Relaxed point defects in Nb5Ge3B (P63/mcm)

Each is one defect in a periodic cell, named by the atoms that it adds and removes. Nearby atoms may have rearranged, and its site needn't be the most stable one. Unless it was free, the lattice is the bulk crystal's, which may come from another functional.

One interstitial O atom (B6Ge18Nb30O), relaxed in r2SCAN with the lattice free:
55
Lattice="7.7493 0.011 5.3886 -3.8651 6.7166 5.3886 -3.8781 -6.717 5.3801" pbc="T T T"
Nb -0.947 -1.623 1.372
Nb 1.908 -0.059 1.502
Nb -1.02 1.631 1.502
B -0.018 -0.015 2.741
Ge -1.566 -2.696 4.017
Nb 0.932 -1.64 4.053
Nb -1.9 -0.004 4.053
Ge 3.096 0.002 4.057
Nb 0.944 1.652 4.066
Ge -1.56 2.69 4.057
Nb -0.035 -4.455 5.385
Nb -3.854 -2.25 5.385
Nb 3.857 -2.222 5.372
B -0.001 0.015 5.368
Nb 3.872 2.236 5.394
Nb -0.014 4.48 5.394
O -3.26 -5.63 5.657
Ge 1.541 -2.687 6.729
Ge -3.112 -0.001 6.729
Nb 1.883 0.015 6.733
Ge 4.627 -0.006 6.747
Nb -0.942 1.646 6.733
Ge 1.551 2.702 6.73
Ge -2.333 4.012 6.747
Nb -0.911 -1.561 6.752
Ge -2.238 -3.859 6.938
Nb 0.023 -4.497 8.094
Nb 3.868 -2.262 8.068
Nb -3.92 -2.221 8.094
B 0.007 0.028 8.114
Nb -3.907 2.227 8.068
Nb 3.86 2.255 8.083
Nb 0.009 4.478 8.083
Ge 2.336 -4.052 9.437
Ge -1.558 -2.683 9.42
Nb 0.952 -1.652 9.417
Ge -4.692 0.005 9.437
Nb -1.921 0.006 9.417
Ge 3.114 -0.002 9.412
Nb 0.947 1.656 9.4
Ge -1.572 2.704 9.412
Ge 2.326 4.045 9.422
B -0.012 -0.004 10.735
B 3.83 6.65 10.695
Nb 3.883 2.249 10.761
Nb 1.899 0.011 12.043
Nb -0.955 1.658 12.043
Ge 1.565 2.726 11.999
Ge 1.551 -2.685 12.083
Nb -0.961 -1.648 12.066
Ge -3.115 0.009 12.083
B -0.016 -0.012 13.317
Nb 0.957 1.674 14.454
Nb 0.934 -1.649 14.706
Nb -1.909 -0.008 14.706
